Relaxed crystal structures

RbBr (Fm-3m), relaxed in PBE:
{"group": "Fm-3m", "cell": {"a": 7.018}, "sites": [["Rb", "4a", 0, 0, 0], ["Br", "4b", 0.5, 0.5, 0.5]]}

Rb3LuBr6 (P21/c), relaxed in PBE:
{"group": "P2_1/n", "cell": {"a": 8.117, "b": 8.582, "c": 11.683, "beta": 89.63}, "sites": [["Lu", "2a", 0, 0, 0], ["Rb", "2d", 0, 0, 0.5], ["Rb", "4e", 0.5274, 0.925, 0.2504], ["Br", "4e", 0.1175, 0.0423, 0.22], ["Br", "4e", 0.7249, 0.1747, 0.0561], ["Br", "4e", 0.1636, 0.2701, 0.9328]]}

Rb2BaBr4 (I-42d), relaxed in PBE:
{"group": "I-42d", "cell": {"a": 10.113, "c": 10.329}, "sites": [["Ba", "4a", 0, 0, 0], ["Rb", "8d", 0.6126, 0.25, 0.125], ["Br", "16e", 0.9331, 0.1838, 0.2919]]}

CsRbBr2 (R-3m), relaxed in PBE:
{"group": "R-3m", "cell": {"a": 5.089, "c": 24.995}, "sites": [["Rb", "3a", 0, 0, 0], ["Cs", "3b", 0, 0, 0.5], ["Br", "6c", 0, 0, 0.2545]]}

Cs3Rb3Br4Cl2 (C2/m), relaxed in PBE:
{"group": "C2/m", "cell": {"a": 8.692, "b": 15.051, "c": 8.715, "beta": 109.59}, "sites": [["Rb", "2b", 0, 0.5, 0], ["Rb", "4g", 0, 0.159, 0], ["Cs", "2c", 0, 0, 0.5], ["Cs", "4h", 0, 0.6598, 0.5], ["Cl", "4i", 0.2449, 0, 0.237], ["Br", "8j", 0.2456, 0.332, 0.2363]]}

Rb2LuBr4Cl (P4/mmm), relaxed in PBE:
{"group": "P4/mmm", "cell": {"a": 7.93, "c": 5.168}, "sites": [["Rb", "2e", 0, 0.5, 0.5], ["Lu", "1a", 0, 0, 0], ["Br", "4j", 0.2443, 0.2443, 0], ["Cl", "1b", 0, 0, 0.5]]}

Rb3LuBr6 (R-3c), relaxed in PBE:
{"group": "R-3c", "cell": {"a": 13.274, "c": 16.395}, "sites": [["Lu", "6b", 0, 0, 0], ["Rb", "18e", 0.3653, 0, 0.25], ["Br", "36f", 0.1828, 0.0261, 0.0965]]}

Rb2LuBr4Cl (Cmcm), relaxed in PBE:
{"group": "Cmcm", "cell": {"a": 11.489, "b": 14.466, "c": 7.713}, "sites": [["Lu", "4c", 0, 0.1292, 0.25], ["Cl", "4a", 0, 0, 0], ["Br", "8g", 0.2372, 0.1085, 0.25], ["Br", "8f", 0, 0.261, 0.4957], ["Rb", "8g", 0.2314, 0.8572, 0.25]]}

Rb3LaBr6 (R-3c), relaxed in PBE:
{"group": "R-3c", "cell": {"a": 13.673, "c": 16.516}, "sites": [["La", "6b", 0, 0, 0], ["Rb", "18e", 0.3626, 0, 0.25], ["Br", "36f", 0.1936, 0.0322, 0.0988]]}
